Relaxed surfaces of Zr8Tc (C2/m)

Miller indices refer to the conventional cell with roughly a = 11.6 Å, b = 3.3 Å, c = 10.9 Å, beta = 105.6°. A slab's termination, or an adsorbate's site, needn't be the most stable one. Unless it was free, the lattice is the bulk crystal's, which may come from another functional.

A (100) slab (3 Tc and 24 Zr atoms), relaxed in r2SCAN:
27
Lattice="3.3327 0 0 0 10.8655 0 0 0 30.2273" pbc="T T F"
Zr 0 3.956 7.761
Zr 0 10.822 8.007
Zr 0 7.568 8.055
Zr 1.666 2.103 9.49
Tc 1.666 9.269 9.472
Zr 1.666 5.54 9.766
Zr 0 7.751 11.188
Zr 0 0.043 11.259
Zr 0 3.547 11.629
Zr 1.666 5.81 13.043
Zr 1.666 1.516 13.523
Zr 1.666 9.182 13.478
Zr 0 3.787 14.885
Tc 0 0 15.114
Zr 0 7.078 15.343
Zr 1.666 1.684 16.749
Zr 1.666 9.349 16.704
Zr 1.666 5.055 17.184
Zr 0 7.319 18.598
Zr 0 3.114 19.04
Zr 0 10.822 18.968
Zr 1.666 5.325 20.461
Zr 1.666 8.763 20.737
Tc 1.666 1.596 20.755
Zr 0 0.044 22.22
Zr 0 3.297 22.173
Zr 0 6.91 22.466

A (001) slab (1 Tc and 8 Zr atoms), relaxed in r2SCAN with the first 4 atoms held:
9
Lattice="3.3327 0 0 -1.6664 5.7434 0 0 0 23.6043" pbc="T T F"
Zr 0 3.653 10.531
Zr 1.666 1.063 11.239
Zr 1.666 4.911 13.093
Zr 0 2.367 13.659
Zr 0 4.795 7.519
Zr 1.666 2.241 8.335
Tc 1.666 5.722 9.324
Zr 1.666 0.323 15.439
Zr 1.666 3.539 15.953

A (201) slab (3 Tc and 24 Zr atoms), relaxed in r2SCAN:
27
Lattice="3.3327 0 0 -1.6664 13.5983 0 0 0 27.8587" pbc="T T F"
Zr 1.666 10.614 7.593
Zr 0 13.113 7.939
Zr 1.666 7.767 8.832
Zr 0 1.651 9.422
Zr 1.666 4.445 9.576
Tc 0 9.86 9.573
Zr 1.666 12.048 10.465
Zr 0 6.534 11.132
Zr 1.666 9.104 11.702
Zr 1.666 0.699 11.869
Zr 0 3.386 12.049
Zr 0 11.346 13.187
Zr 1.666 5.466 13.672
Tc 0 0 13.929
Zr 0 8.132 14.187
Zr 1.666 2.253 14.672
Zr 1.666 10.212 15.809
Zr 0 12.899 15.99
Zr 0 4.494 16.157
Zr 1.666 7.064 16.726
Zr 0 1.551 17.394
Tc 1.666 3.739 18.286
Zr 0 9.154 18.283
Zr 1.666 11.948 18.437
Zr 0 5.831 19.027
Zr 1.666 0.486 19.919
Zr 0 2.984 20.266

A (310) slab (5 Tc and 40 Zr atoms), relaxed in r2SCAN:
45
Lattice="7.6143 0 0 -2.2239 10.6355 0 0 0 25.3065" pbc="T T F"
Zr 4.098 2.437 7.572
Zr 6.179 4.939 7.675
Zr 0.676 7.465 7.718
Zr 2.615 10.062 7.749
Tc 2.425 0.509 7.994
Zr -0.307 1.648 7.99
Zr 1.5 4.279 7.988
Zr 3.526 6.678 7.952
Zr -1.902 9.245 7.95
Zr 4.134 4.525 9.908
Zr -1.459 6.98 9.903
Zr 2.051 2.091 10.078
Zr 0.503 9.507 10.106
Tc 0.04 0.028 10.173
Zr 4.963 1.143 10.283
Zr -0.581 3.708 10.289
Zr 1.492 6.152 10.349
Zr 3.515 8.64 10.338
Zr 7.3 1.5 12.464
Zr -1.745 9.037 12.524
Zr 1.757 3.926 12.616
Zr 3.849 6.441 12.583
Zr 4.779 3.279 12.723
Zr -0.742 5.795 12.691
Tc 3.202 10.178 12.653
Zr 2.759 0.683 12.783
Zr 1.329 8.22 12.842
Zr 5.114 1.08 14.969
Zr -0.478 3.568 14.958
Zr 1.595 6.013 15.018
Zr 3.665 8.577 15.024
Tc 0.974 9.692 15.133
Zr 0.511 0.214 15.2
Zr -1.037 7.63 15.228
Zr 2.473 2.741 15.403
Zr 4.495 5.196 15.398
Zr -0.486 5.441 17.318
Zr 1.321 8.072 17.317
Tc -1.411 9.212 17.313
Zr 2.916 0.476 17.356
Zr 5.103 3.043 17.355
Zr 0.338 2.256 17.588
Zr 2.449 4.782 17.631
Zr 3.79 10.294 17.558
Zr 4.53 7.283 17.735

A (11-3) slab (5 Tc and 40 Zr atoms), relaxed in r2SCAN:
45
Lattice="5.9802 0 0 0.3626 13.6553 0 0 0 25.3056" pbc="T T F"
Zr 5.716 11.129 7.524
Zr 4.924 7.762 7.616
Zr 4.148 4.557 7.786
Zr 2.686 12.127 7.852
Zr 3.661 1.374 8.03
Zr 1.188 5.844 7.99
Zr 1.924 8.965 7.952
Zr 0.611 2.609 8.074
Tc 0.449 13.553 8.072
Zr 4.137 9.746 9.797
Zr 3.309 6.631 9.95
Zr 4.795 12.838 10.101
Tc 5.06 2.015 10.233
Zr 2.6 3.528 10.238
Zr 1.244 10.982 10.246
Zr 1.553 0.483 10.263
Zr 0.446 7.797 10.338
Zr 5.644 4.725 10.402
Zr 2.442 8.838 12.439
Zr 3.551 1.467 12.492
Zr 0.585 2.598 12.621
Zr 5.481 9.927 12.643
Tc 4.123 4.116 12.653
Zr 1.68 5.634 12.685
Zr 3.127 11.961 12.663
Zr 4.695 6.765 12.814
Zr 6.167 13.05 12.867
Zr 2.601 3.507 14.904
Zr 1.82 0.435 14.968
Zr 0.712 7.749 15.042
Zr 5.646 4.704 15.068
Tc 3.186 6.217 15.073
Zr 1.384 10.906 15.06
Zr 3.813 9.049 15.205
Zr 4.937 1.602 15.355
Zr 4.471 12.142 15.509
Zr 1.655 5.624 17.232
Tc 2.18 8.335 17.233
Zr 1.077 2.389 17.316
Zr 4.585 6.859 17.276
Zr 0.704 12.923 17.354
Zr 4.098 3.676 17.52
Zr 5.922 9.761 17.453
Zr 3.322 0.471 17.69
Zr 2.892 10.759 17.782

A (20-1) slab (3 Tc and 24 Zr atoms), relaxed in r2SCAN with the first 11 atoms held:
27
Lattice="3.3327 0 0 1.6664 10.8249 0 0 0 30.7359" pbc="T T F"
Zr 1.666 0.582 12.139
Zr 1.666 8.76 13.049
Zr 3.333 5.96 13.602
Zr 1.666 3.273 14.189
Zr 3.333 0.598 14.824
Tc 3.333 9.342 15.368
Zr 1.666 7.261 15.912
Zr 3.333 4.587 16.547
Zr 1.666 1.899 17.134
Zr 1.666 9.924 17.687
Zr 3.333 7.277 18.597
Zr 3.333 10.171 7.78
Zr 1.666 7.56 8.173
Zr 3.333 4.822 8.68
Zr 1.666 2.109 9.225
Tc 1.666 10.779 9.821
Zr 3.333 8.597 10.444
Zr 1.666 5.971 10.918
Zr 3.333 3.295 11.483
Zr 1.666 4.564 19.253
Zr 3.333 1.888 19.817
Zr 3.333 10.087 20.292
Tc 1.666 7.905 20.914
Zr 3.333 5.751 21.511
Zr 1.666 3.037 22.056
Zr 3.333 0.299 22.563
Zr 3.333 8.513 22.956
